Relaxed surfaces of CuVO3 (R-3)

Miller indices refer to the conventional cell with roughly a = 5.0 Å, c = 14.3 Å. A slab's termination, or an adsorbate's site, needn't be the most stable one. Unless it was free, the lattice is the bulk crystal's, which may come from another functional.

A (0001) slab (6 Cu, 18 O and 6 V atoms), relaxed in r2SCAN+rVV10:
30
Lattice="4.9176 0 0 -2.4588 4.2587 0 0 0 27.8242" pbc="T T F"
Cu 0 0 7.778
O 3.088 0.03 8.188
O 0.94 1.57 8.188
O 3.348 2.659 8.188
V 0 2.839 8.945
V 2.459 1.42 9.53
O -0.87 1.568 10.322
O 1.536 2.722 10.322
O -0.666 4.228 10.322
Cu 0 0 11.241
Cu 0 2.839 11.929
O 3.389 0.119 12.841
O 0.867 1.264 12.841
O 3.12 2.875 12.841
V 2.459 1.42 13.608
V 0 0 14.216
O 1.591 0.155 14.983
O 3.987 1.301 14.983
O 1.797 2.803 14.983
Cu 0 2.839 15.895
Cu 2.459 1.42 16.583
O 0.666 1.45 17.502
O -1.536 2.957 17.502
O 0.87 4.111 17.502
V 0 0 18.294
V 0 2.839 18.879
O -0.629 1.39 19.637
O 1.569 3.019 19.637
O -0.94 4.109 19.637
Cu 2.459 1.42 20.047

A (10-14) slab (8 Cu, 24 O and 8 V atoms), relaxed in r2SCAN+rVV10 with the first 18 atoms held:
40
Lattice="4.9176 0 0 0 7.3424 0 0 0 25.0641" pbc="T T F"
O 3.119 6.636 10.637
O 1.591 2.754 10.705
V 2.459 0.905 10.967
Cu 2.459 4.547 11.003
V 0 2.388 11.397
Cu 0 6.089 11.361
O 0.868 0.54 11.659
O 4.257 4 11.727
O 3.389 1.424 12.384
O 1.528 5.163 12.68
O 0.661 2.587 13.337
O 4.05 6.048 13.405
Cu 0 0.498 13.703
V 0 4.199 13.667
Cu 2.459 2.04 14.061
V 2.459 5.682 14.097
O 3.326 3.833 14.359
O 1.798 7.294 14.427
O 1.435 5.944 7.347
O 3.905 7.326 7.845
O 0.909 3.204 7.935
Cu 0.081 1.461 8.222
V 0.411 4.816 8.274
O 3.582 4.789 8.522
V 2.613 6.596 8.584
Cu 2.672 2.995 8.82
O 1.732 0.683 9.086
O 1.036 5.317 9.782
O 3.955 1.95 9.965
O 0.963 4.637 15.099
O 3.881 1.27 15.282
O 3.185 5.904 15.978
Cu 2.246 3.592 16.244
O 1.335 1.798 16.542
V 2.304 7.334 16.48
V 4.506 1.771 16.79
Cu 4.837 5.126 16.842
O 4.008 3.383 17.129
O 1.012 6.604 17.219
O 3.483 0.643 17.717

A (10-11) slab (6 Cu, 18 O and 6 V atoms), relaxed in r2SCAN+rVV10:
30
Lattice="4.9176 0 0 -2.4588 4.8665 0 0 0 26.2252" pbc="T T F"
O 3.423 2.708 7.31
Cu 0.125 1.802 7.801
O 1.435 0.425 8.159
V 2.772 3.798 8.366
O 1.044 3.417 8.531
O 4.059 0.812 9.346
V 2.571 0.027 9.576
O -1.412 3.449 9.894
Cu 0.049 2 10.611
O 1.826 1.13 10.809
O 0.712 3.912 11.249
Cu 2.491 3.021 11.626
O 3.983 1.522 12.307
V 2.463 0.166 12.472
O -1.575 4.32 12.842
O 1.575 1.789 13.384
V -0.004 1.076 13.753
O 0.935 4.587 13.918
Cu 2.427 3.088 14.6
O -0.712 2.197 14.976
O 0.632 0.112 15.416
Cu -0.049 4.109 15.614
O 1.412 2.659 16.331
V -0.113 1.215 16.65
O 3.317 0.43 16.879
O -1.044 2.692 17.694
V 2.145 2.31 17.859
O 1.024 0.817 18.066
Cu -0.125 4.307 18.425
O 1.495 3.401 18.915

A (01-15) slab (10 Cu, 30 O and 10 V atoms), relaxed in r2SCAN+rVV10:
50
Lattice="4.9176 0 0 2.4588 8.4881 0 0 0 25.7322" pbc="T T F"
O 4.491 1.659 6.927
O 3.058 7.267 7.183
Cu 4.225 3.321 7.649
V 0.353 0.45 7.798
O 5.839 5.728 8.061
O 1.78 1.143 8.39
O 3.375 4.748 8.607
V 2.397 6.303 8.564
Cu 2.31 2.986 8.951
O 6.798 8.23 9.137
O 5.475 3.493 9.586
O 4.024 6.901 9.837
V 4.913 5.406 9.905
Cu 2.532 0.194 9.952
O 6.53 5.955 10.419
O 3.306 2.205 10.562
V 4.885 2.761 11.106
O 0.902 1.265 11.204
Cu 2.509 7.923 11.192
O 4.242 4.683 11.381
O 5.58 8.464 11.931
Cu 2.458 5.201 12.111
O 1.506 3.438 12.308
V 2.433 1.921 12.373
O 3.345 7.078 12.785
O 4.031 2.481 12.947
O 5.87 6.121 13.424
V 4.943 7.638 13.359
Cu 4.918 4.358 13.622
O 1.796 1.095 13.802
O 3.134 4.876 14.352
Cu 4.868 1.636 14.54
O 6.474 8.294 14.528
V 2.491 6.798 14.626
O 4.07 7.354 15.17
O 5.764 3.604 15.313
Cu 2.385 0.877 15.781
V 2.463 4.153 15.827
O 3.352 2.659 15.896
O 1.901 6.067 16.146
O 0.578 1.33 16.595
Cu 5.066 6.573 16.781
O 4.001 4.812 17.125
V 4.979 3.256 17.169
O 5.596 8.416 17.342
O 1.538 3.831 17.671
V 4.564 0.621 17.934
Cu 3.152 6.238 18.083
O 4.318 2.292 18.549
O 2.886 7.9 18.806

A (0001) slab (10 Cu, 30 O and 10 V atoms), relaxed in r2SCAN+rVV10 with the first 20 atoms held:
50
Lattice="4.9176 0 0 -2.4588 4.2587 0 0 0 37.1338" pbc="T T F"
V 0 0 14.216
O 1.591 0.156 14.983
O 3.987 1.3 14.983
O 1.798 2.803 14.983
Cu 0 2.839 15.889
Cu 2.459 1.42 16.59
O 0.661 1.456 17.496
O -1.528 2.959 17.496
O 0.868 4.103 17.496
V 0 0 18.263
V 0 2.839 18.87
O -0.661 1.383 19.638
O 1.591 2.995 19.638
O -0.93 4.139 19.638
Cu 2.459 1.42 20.544
Cu 0 0 21.244
O 3.119 0.036 22.151
O 0.93 1.539 22.151
O 3.326 2.683 22.151
V 0 2.839 22.918
Cu 0 0 7.778
O 3.088 0.03 8.188
O 0.94 1.57 8.188
O 3.348 2.659 8.188
V 0 2.839 8.945
V 2.459 1.42 9.53
O -0.87 1.568 10.322
O 1.536 2.722 10.322
O -0.666 4.228 10.322
Cu 0 0 11.241
Cu 0 2.839 11.929
O 3.389 0.119 12.841
O 0.867 1.264 12.841
O 3.12 2.875 12.841
V 2.459 1.42 13.608
V 2.459 1.42 23.526
O -0.867 1.575 24.292
O 1.529 2.72 24.292
O -0.661 4.222 24.292
Cu 0 0 25.205
Cu 0 2.839 25.893
O 3.382 0.117 26.812
O 0.87 1.271 26.812
O 3.125 2.87 26.812
V 2.459 1.42 27.604
V 0 0 28.189
O 1.569 0.18 28.946
O 3.977 1.269 28.946
O 1.83 2.81 28.946
Cu 0 2.839 29.356
